Relaxed structures: Fd-3m C(111) on Fd-3m Si(111)

9 cells of C(111) on 4 of Si(111), with [1-10] along [10-1]; the film is strained by +1.7% and +1.7% in the plane and −0.1% along its normal. The learned potential PET-MAD placed the film on the substrate, for up to three pairs of terminations. DFT then relaxed up to 6 Å on each side of the interface, with the rest of the substrate held and the rest of the film rigid, and the same atoms of each slab alone.

The strained slab of Fd-3m C(111) alone (C126H9), relaxed in r2SCAN+rVV10:
135
Lattice="7.6806 0 0 -3.8403 6.6516 0 0 0 28" pbc="T T F"
C -0.646 1.846 7.191
C 1.913 1.844 7.188
C 4.473 1.842 7.189
C -1.926 4.062 7.189
C 0.635 4.063 7.19
C 3.196 4.061 7.188
C -3.206 6.281 7.189
C -0.645 6.279 7.191
C 1.916 6.277 7.192
C 0.633 1.107 7.454
C 3.192 1.105 7.456
C 5.755 1.105 7.457
C -0.645 3.325 7.457
C 1.915 3.322 7.457
C 4.476 3.321 7.455
C -1.926 5.541 7.457
C 0.635 5.54 7.457
C 3.196 5.538 7.456
C 0.636 1.113 9.129
C 3.193 1.112 9.137
C 5.756 1.11 9.134
C -0.645 3.33 9.137
C 1.916 3.327 9.132
C 4.477 3.329 9.129
C -1.927 5.545 9.134
C 0.636 5.548 9.132
C 3.197 5.545 9.137
C 1.913 0.372 9.62
C 4.474 0.374 9.622
C 7.038 0.372 9.619
C 0.636 2.589 9.622
C 3.197 2.591 9.62
C 5.756 2.589 9.62
C -0.644 4.81 9.619
C 1.915 4.807 9.618
C 4.476 4.805 9.622
C 1.918 0.372 11.172
C 4.478 0.372 11.172
C 7.038 0.372 11.172
C 0.638 2.59 11.172
C 3.198 2.59 11.172
C 5.758 2.59 11.172
C -0.642 4.807 11.172
C 1.918 4.807 11.172
C 4.478 4.807 11.172
C -0.642 1.851 11.685
C 1.918 1.851 11.685
C 4.478 1.851 11.685
C -1.922 4.068 11.685
C 0.638 4.068 11.685
C 3.198 4.068 11.685
C -3.202 6.285 11.685
C -0.642 6.285 11.685
C 1.918 6.285 11.685
C -0.642 1.851 13.225
C 1.918 1.851 13.225
C 4.478 1.851 13.225
C -1.922 4.068 13.225
C 0.638 4.068 13.225
C 3.198 4.068 13.225
C -3.202 6.285 13.225
C -0.642 6.285 13.225
C 1.918 6.285 13.225
C 0.638 1.111 13.738
C 3.198 1.111 13.738
C 5.758 1.111 13.738
C -0.642 3.329 13.738
C 1.918 3.329 13.738
C 4.478 3.329 13.738
C -1.922 5.546 13.738
C 0.638 5.546 13.738
C 3.198 5.546 13.738
C 0.638 1.111 15.278
C 3.198 1.111 15.278
C 5.758 1.111 15.278
C -0.642 3.329 15.278
C 1.918 3.329 15.278
C 4.478 3.329 15.278
C -1.922 5.546 15.278
C 0.638 5.546 15.278
C 3.198 5.546 15.278
C 1.918 0.372 15.791
C 4.478 0.372 15.791
C 7.038 0.372 15.791
C 0.638 2.59 15.791
C 3.198 2.59 15.791
C 5.758 2.59 15.791
C -0.642 4.807 15.791
C 1.918 4.807 15.791
C 4.478 4.807 15.791
C 1.919 0.372 17.326
C 4.479 0.372 17.326
C 7.039 0.372 17.326
C 0.638 2.589 17.326
C 3.199 2.589 17.326
C 5.759 2.589 17.326
C -0.642 4.806 17.326
C 1.919 4.806 17.326
C 4.479 4.806 17.326
C -0.642 1.85 17.837
C 1.918 1.85 17.837
C 4.479 1.85 17.837
C -1.922 4.067 17.837
C 0.638 4.067 17.837
C 3.199 4.067 17.837
C -3.202 6.285 17.837
C -0.642 6.285 17.837
C 1.918 6.285 17.837
C -0.642 1.851 19.378
C 1.919 1.851 19.378
C 4.479 1.851 19.378
C -1.922 4.068 19.378
C 0.639 4.068 19.378
C 3.199 4.068 19.378
C -3.202 6.285 19.378
C -0.642 6.285 19.378
C 1.919 6.285 19.378
C 0.638 1.112 19.86
C 3.199 1.112 19.86
C 5.759 1.112 19.86
C -0.642 3.329 19.86
C 1.919 3.329 19.86
C 4.479 3.329 19.86
C -1.922 5.546 19.86
C 0.638 5.546 19.86
C 3.199 5.546 19.86
H 0.64 1.112 20.959
H 3.2 1.112 20.959
H 5.76 1.112 20.959
H -0.64 3.329 20.959
H 1.92 3.329 20.959
H 4.48 3.329 20.959
H -1.921 5.546 20.959
H 0.64 5.546 20.959
H 3.2 5.546 20.959
